Relaxed structures: Fm-3m SrCl2(111) on Pmc21 ScAlN2(010) [wurtzite (10-10)]

4 cells of SrCl2(111) on 5 of ScAlN2(010), with [10-1] along [001]; the film is strained by +0.2% and −2.6% in the plane and +1.7% along its normal. The learned potential PET-MAD placed the film on the substrate, for up to three pairs of terminations. DFT then relaxed up to 6 Å on each side of the interface, with the rest of the substrate held and the rest of the film rigid, and the same atoms of each slab alone.

The interface (40 Al, 40 Cl, 80 N, 40 Sc and 20 Sr atoms), relaxed in r2SCAN+rVV10:
220
Lattice="0 4.9339 0 -16.6087 0 0 0 0 56" pbc="T T F"
N -13.293 2.862 6.589
N -9.972 2.862 6.589
N -6.65 2.862 6.589
N -3.328 2.862 6.589
N -0.006 2.862 6.589
Sc -13.293 4.903 6.564
Sc -9.971 4.903 6.564
Sc -6.649 4.903 6.564
Sc -3.328 4.903 6.564
Sc -0.006 4.903 6.564
Al -14.954 2.433 7.426
Al -11.633 2.433 7.426
Al -8.311 2.433 7.426
Al -4.989 2.433 7.426
Al -1.667 2.433 7.426
N -14.954 0.511 7.571
N -11.633 0.511 7.571
N -8.311 0.511 7.571
N -4.989 0.511 7.571
N -1.667 0.511 7.571
N -14.953 2.97 9.241
N -11.631 2.97 9.241
N -8.31 2.97 9.241
N -4.988 2.97 9.241
N -1.666 2.97 9.241
Al -14.953 4.844 9.361
Al -11.631 4.844 9.361
Al -8.309 4.844 9.361
Al -4.988 4.844 9.361
Al -1.666 4.844 9.361
N -13.291 0.309 10.266
N -9.97 0.309 10.266
N -6.648 0.309 10.266
N -3.326 0.309 10.266
N -0.005 0.309 10.266
Sc -13.291 2.473 10.313
Sc -9.969 2.473 10.313
Sc -6.647 2.473 10.313
Sc -3.325 2.473 10.313
Sc -0.004 2.473 10.313
Sc -13.287 0.003 12.382
Sc -9.965 0.003 12.382
Sc -6.644 0.003 12.382
Sc -3.322 0.003 12.382
Sc 0 0.003 12.382
N -13.287 2.775 12.43
N -9.965 2.775 12.43
N -6.644 2.775 12.43
N -3.322 2.775 12.43
N 0 2.775 12.43
Al -14.948 2.375 13.357
Al -11.626 2.375 13.357
Al -8.304 2.375 13.357
Al -4.983 2.375 13.357
Al -1.661 2.375 13.357
N -14.948 0.497 13.476
N -11.626 0.497 13.476
N -8.304 0.497 13.476
N -4.983 0.497 13.476
N -1.661 0.497 13.476
N -14.948 2.964 15.128
N -11.626 2.964 15.128
N -8.304 2.964 15.128
N -4.983 2.964 15.128
N -1.661 2.964 15.128
Al -14.948 4.842 15.247
Al -11.626 4.842 15.247
Al -8.304 4.842 15.247
Al -4.983 4.842 15.247
Al -1.661 4.842 15.247
N -13.287 0.308 16.174
N -9.965 0.308 16.174
N -6.644 0.308 16.174
N -3.322 0.308 16.174
N 0 0.308 16.174
Sc -13.287 2.47 16.222
Sc -9.965 2.47 16.222
Sc -6.644 2.47 16.222
Sc -3.322 2.47 16.222
Sc 0 2.47 16.222
Sc -13.287 0.003 18.298
Sc -9.965 0.003 18.298
Sc -6.644 0.003 18.298
Sc -3.322 0.003 18.298
Sc 0 0.003 18.298
N -13.287 2.775 18.345
N -9.965 2.775 18.345
N -6.644 2.775 18.345
N -3.322 2.775 18.345
N 0 2.775 18.345
Al -14.948 2.375 19.273
Al -11.626 2.375 19.273
Al -8.304 2.375 19.273
Al -4.983 2.375 19.273
Al -1.661 2.375 19.273
N -14.948 0.497 19.392
N -11.626 0.497 19.392
N -8.304 0.497 19.392
N -4.983 0.497 19.392
N -1.661 0.497 19.392
N -14.948 2.964 21.044
N -11.626 2.964 21.044
N -8.304 2.964 21.044
N -4.983 2.964 21.044
N -1.661 2.964 21.044
Al -14.948 4.842 21.163
Al -11.626 4.842 21.163
Al -8.304 4.842 21.163
Al -4.983 4.842 21.163
Al -1.661 4.842 21.163
N -13.287 0.308 22.09
N -9.965 0.308 22.09
N -6.644 0.308 22.09
N -3.322 0.308 22.09
N 0 0.308 22.09
Sc -13.287 2.47 22.138
Sc -9.965 2.47 22.138
Sc -6.644 2.47 22.138
Sc -3.322 2.47 22.138
Sc 0 2.47 22.138
Sc -13.291 0.003 24.191
Sc -9.934 0.004 24.198
Sc -6.633 0.01 24.228
Sc -3.314 0.003 24.212
Sc -0.004 0.007 24.215
N -13.285 2.781 24.245
N -0.008 2.781 24.246
N -9.94 2.781 24.254
N -6.633 2.779 24.263
N -3.308 2.778 24.252
Al -14.959 2.376 25.143
Al -11.611 2.375 25.135
N -11.614 0.501 25.233
Al -8.288 2.376 25.198
Al -4.966 2.374 25.16
Al -1.653 2.375 25.178
N -14.942 0.502 25.283
N -8.295 0.496 25.318
N -4.961 0.497 25.312
N -1.666 0.496 25.31
N -14.971 2.983 26.909
N -11.617 2.966 26.92
N -4.945 2.97 26.933
N -8.29 2.971 26.993
N -1.643 2.965 26.964
Al -11.604 4.866 27
Al -14.951 4.888 27.095
Al -8.307 4.88 27.138
Al -4.982 4.878 27.119
Al -1.622 4.876 27.111
N -16.589 0.408 27.949
Sc -13.328 2.453 27.894
N -10.024 0.346 27.984
N -13.223 0.365 27.959
N -6.638 0.402 27.963
Sc -9.97 2.431 27.986
Sc -6.585 2.453 27.999
Sc -3.302 2.451 27.988
N -3.302 0.322 28.082
Sc -16.592 2.45 28.055
Cl -14.395 3.092 30.145
Sr -11.895 0.097 30.168
Cl -5.138 2.827 30.196
Cl -1.591 2.481 30.259
Cl -10.431 2.56 30.525
Sr -3.107 0.044 30.614
Sr -7.114 1.618 32.106
Sr -15.765 1.758 32.202
Cl -13.155 0.849 32.676
Cl -8.31 4.099 32.673
Cl -0.535 4.294 32.779
Cl -4.493 1.037 32.931
Cl -7.312 1.538 34.975
Cl -15.614 1.571 35.026
Cl -11.397 3.882 34.992
Cl -3.103 3.856 35.094
Sr -12.815 1.477 36.018
Sr -4.51 1.477 36.018
Sr -8.662 3.944 36.018
Sr -0.358 3.944 36.018
Cl -10.033 1.477 37.057
Cl -1.728 1.477 37.057
Cl -14.185 3.944 37.057
Cl -5.88 3.944 37.057
Cl -12.83 1.477 39.068
Cl -4.525 1.477 39.068
Cl -8.677 3.944 39.068
Cl -0.373 3.944 39.068
Sr -10.047 1.477 40.106
Sr -1.742 1.477 40.106
Sr -14.199 3.944 40.106
Sr -5.894 3.944 40.106
Cl -15.569 1.477 41.145
Cl -7.265 1.477 41.145
Cl -11.417 3.944 41.145
Cl -3.112 3.944 41.145
Cl -10.062 1.477 43.156
Cl -1.757 1.477 43.156
Cl -14.214 3.944 43.156
Cl -5.909 3.944 43.156
Sr -15.583 1.477 44.195
Sr -7.278 1.477 44.195
Sr -11.431 3.944 44.195
Sr -3.126 3.944 44.195
Cl -12.809 1.476 45.228
Cl -4.504 1.476 45.228
Cl -8.656 3.942 45.228
Cl -0.352 3.942 45.228
Cl -15.629 1.483 47.223
Cl -7.324 1.483 47.223
Cl -11.476 3.95 47.223
Cl -3.172 3.95 47.223
Sr -12.851 1.479 48.257
Sr -4.546 1.479 48.257
Sr -8.698 3.946 48.257
Sr -0.394 3.946 48.257
Cl -10.078 1.483 49.399
Cl -1.774 1.483 49.399
Cl -14.23 3.95 49.399
Cl -5.926 3.95 49.399

The strained slab of Fm-3m SrCl2(111) alone (40 Cl and 20 Sr atoms), relaxed in r2SCAN+rVV10:
60
Lattice="0 4.9339 0 -16.6087 0 0 0 0 32" pbc="T T F"
Cl -10.004 1.475 6.711
Cl -1.703 1.477 6.711
Cl -14.16 3.944 6.713
Cl -5.856 3.95 6.714
Sr -15.546 1.477 7.85
Sr -11.393 3.948 7.849
Sr -7.241 1.474 7.85
Sr -3.089 3.947 7.85
Cl -12.762 1.476 8.883
Cl -4.457 1.476 8.883
Cl -8.613 3.943 8.885
Cl -0.307 3.943 8.883
Cl -15.589 1.476 10.873
Cl -7.282 1.476 10.873
Cl -11.437 3.944 10.873
Cl -3.134 3.945 10.872
Sr -12.813 1.477 11.908
Sr -4.509 1.477 11.908
Sr -8.661 3.944 11.908
Sr -0.357 3.944 11.908
Cl -10.031 1.476 12.947
Cl -1.727 1.476 12.947
Cl -14.184 3.943 12.947
Cl -5.879 3.943 12.947
Cl -12.828 1.477 14.957
Cl -4.524 1.477 14.957
Cl -8.676 3.943 14.957
Cl -0.372 3.943 14.957
Sr -10.045 1.477 15.996
Sr -1.741 1.477 15.996
Sr -14.197 3.944 15.996
Sr -5.893 3.944 15.996
Cl -15.568 1.476 17.035
Cl -7.263 1.476 17.035
Cl -11.415 3.943 17.035
Cl -3.111 3.943 17.035
Cl -10.06 1.477 19.045
Cl -1.756 1.477 19.045
Cl -14.212 3.943 19.045
Cl -5.908 3.943 19.045
Sr -15.581 1.477 20.084
Sr -7.277 1.477 20.084
Sr -11.429 3.944 20.084
Sr -3.125 3.944 20.084
Cl -12.807 1.475 21.118
Cl -4.503 1.475 21.118
Cl -8.655 3.942 21.118
Cl -0.351 3.942 21.118
Cl -15.627 1.483 23.112
Cl -7.323 1.483 23.112
Cl -11.475 3.949 23.112
Cl -3.171 3.949 23.112
Sr -12.849 1.479 24.146
Sr -4.545 1.479 24.146
Sr -8.697 3.946 24.146
Sr -0.393 3.946 24.146
Cl -10.077 1.483 25.289
Cl -1.772 1.483 25.289
Cl -14.229 3.95 25.289
Cl -5.925 3.95 25.289
